Relaxed structures from a DFT study of Ir on W's site in W (Im-3m)

They can include metastable forms and reference structures, such as a clean host or a free molecule. Learned potentials proposed many of the starting structures, and made any amorphous part.

A periodic cell (IrW215), relaxed in r2SCAN:
216
Lattice="-9.507 9.507 9.507 9.507 -9.507 9.507 9.507 9.507 -9.507" pbc="T T T"
W 7.906 7.906 -7.906
W 6.334 6.334 -6.334
W 9.507 6.341 -6.341
W 6.341 9.507 -6.341
W 4.753 4.753 -4.753
W 7.923 4.753 -4.753
W 11.091 4.753 -4.753
W 4.753 7.923 -4.753
W 7.923 7.923 -4.754
W 4.753 11.091 -4.753
W 3.173 3.173 -3.173
W 6.338 3.168 -3.168
W 9.507 3.168 -3.168
W 12.676 3.168 -3.168
W 3.168 6.338 -3.168
W 6.339 6.339 -3.169
W 9.507 6.338 -3.17
W 3.168 9.507 -3.168
W 6.338 9.507 -3.17
W 3.168 12.676 -3.168
W 1.601 1.601 -1.601
W 4.753 1.584 -1.584
W 7.922 1.584 -1.584
W 11.091 1.584 -1.584
W 14.261 1.584 -1.584
W 1.584 4.753 -1.584
W 4.754 4.754 -1.584
W 7.922 4.753 -1.585
W 11.092 4.753 -1.585
W 1.584 7.922 -1.584
W 4.753 7.922 -1.585
W 7.923 7.923 -1.584
W 1.584 11.091 -1.584
W 4.753 11.092 -1.585
W 1.584 14.261 -1.584
Ir 0 0 0
W 3.13 0 0
W 6.325 0 0
W 9.507 0 0
W 12.689 0 0
W 15.884 0 0
W 0 3.13 0
W 3.166 3.166 0
W 6.337 3.169 0
W 9.507 3.169 0
W 12.677 3.169 0
W 0 6.325 0
W 3.169 6.337 0
W 6.339 6.339 0
W 9.507 6.338 0
W 0 9.507 0
W 3.169 9.507 0
W 6.338 9.507 0
W 0 12.689 0
W 3.169 12.677 0
W 0 15.884 0
W 1.601 -1.601 1.601
W 4.753 -1.584 1.584
W 7.922 -1.584 1.584
W 11.091 -1.584 1.584
W 14.261 -1.584 1.584
W -1.601 1.601 1.601
W 1.601 1.601 1.601
W 4.753 1.584 1.584
W 7.922 1.584 1.584
W 11.091 1.584 1.584
W 14.261 1.584 1.584
W -1.584 4.753 1.584
W 1.584 4.753 1.584
W 4.754 4.754 1.584
W 7.922 4.753 1.585
W 11.092 4.753 1.585
W -1.584 7.922 1.584
W 1.584 7.922 1.584
W 4.753 7.922 1.585
W 7.923 7.923 1.584
W -1.584 11.091 1.584
W 1.584 11.091 1.584
W 4.753 11.092 1.585
W -1.584 14.261 1.584
W 1.584 14.261 1.584
W 0 0 3.13
W 3.173 -3.173 3.173
W 6.338 -3.168 3.168
W 9.507 -3.168 3.168
W 12.676 -3.168 3.168
W 3.166 0 3.166
W 6.337 0 3.169
W 9.507 0 3.169
W 12.677 0 3.169
W -3.173 3.173 3.173
W 0 3.166 3.166
W 3.173 3.173 3.173
W 6.338 3.168 3.168
W 9.507 3.168 3.168
W 12.676 3.168 3.168
W -3.168 6.338 3.168
W 0 6.337 3.169
W 3.168 6.338 3.168
W 6.339 6.339 3.169
W 9.507 6.338 3.17
W -3.168 9.507 3.168
W 0 9.507 3.169
W 3.168 9.507 3.168
W 6.338 9.507 3.17
W -3.168 12.676 3.168
W 0 12.677 3.169
W 3.168 12.676 3.168
W 4.753 -4.753 4.753
W 7.923 -4.753 4.753
W 11.091 -4.753 4.753
W 1.584 -1.584 4.753
W 4.754 -1.584 4.754
W 7.922 -1.585 4.753
W 11.092 -1.585 4.753
W -1.584 1.584 4.753
W 1.584 1.584 4.753
W 4.754 1.584 4.754
W 7.922 1.585 4.753
W 11.092 1.585 4.753
W -4.753 4.753 4.753
W -1.584 4.754 4.754
W 1.584 4.754 4.754
W 4.753 4.753 4.753
W 7.923 4.753 4.753
W 11.091 4.753 4.753
W -4.753 7.923 4.753
W -1.585 7.922 4.753
W 1.585 7.922 4.753
W 4.753 7.923 4.753
W 7.923 7.923 4.754
W -4.753 11.091 4.753
W -1.585 11.092 4.753
W 1.585 11.092 4.753
W 4.753 11.091 4.753
W 6.334 -6.334 6.334
W 9.507 -6.341 6.341
W 3.168 -3.168 6.338
W 6.339 -3.169 6.339
W 9.507 -3.17 6.338
W 0 0 6.325
W 3.169 0 6.337
W 6.339 0 6.339
W 9.507 0 6.338
W -3.168 3.168 6.338
W 0 3.169 6.337
W 3.168 3.168 6.338
W 6.339 3.169 6.339
W 9.507 3.17 6.338
W -6.334 6.334 6.334
W -3.169 6.339 6.339
W 0 6.339 6.339
W 3.169 6.339 6.339
W 6.334 6.334 6.334
W 9.507 6.341 6.341
W -6.341 9.507 6.341
W -3.17 9.507 6.338
W 0 9.507 6.338
W 3.17 9.507 6.338
W 6.341 9.507 6.341
W 7.906 -7.906 7.906
W 4.753 -4.753 7.923
W 7.923 -4.754 7.923
W 1.584 -1.584 7.922
W 4.753 -1.585 7.922
W 7.923 -1.584 7.923
W -1.584 1.584 7.922
W 1.584 1.584 7.922
W 4.753 1.585 7.922
W 7.923 1.584 7.923
W -4.753 4.753 7.923
W -1.585 4.753 7.922
W 1.585 4.753 7.922
W 4.753 4.753 7.923
W 7.923 4.754 7.923
W -7.906 7.906 7.906
W -4.754 7.923 7.923
W -1.584 7.923 7.923
W 1.584 7.923 7.923
W 4.754 7.923 7.923
W 7.906 7.906 7.906
W 6.341 -6.341 9.507
W 3.168 -3.168 9.507
W 6.338 -3.17 9.507
W 0 0 9.507
W 3.169 0 9.507
W 6.338 0 9.507
W -3.168 3.168 9.507
W 0 3.169 9.507
W 3.168 3.168 9.507
W 6.338 3.17 9.507
W -6.341 6.341 9.507
W -3.17 6.338 9.507
W 0 6.338 9.507
W 3.17 6.338 9.507
W 6.341 6.341 9.507
W 4.753 -4.753 11.091
W 1.584 -1.584 11.091
W 4.753 -1.585 11.092
W -1.584 1.584 11.091
W 1.584 1.584 11.091
W 4.753 1.585 11.092
W -4.753 4.753 11.091
W -1.585 4.753 11.092
W 1.585 4.753 11.092
W 4.753 4.753 11.091
W 3.168 -3.168 12.676
W 0 0 12.689
W 3.169 0 12.677
W -3.168 3.168 12.676
W 0 3.169 12.677
W 3.168 3.168 12.676
W 1.584 -1.584 14.261
W -1.584 1.584 14.261
W 1.584 1.584 14.261
W 0 0 15.884
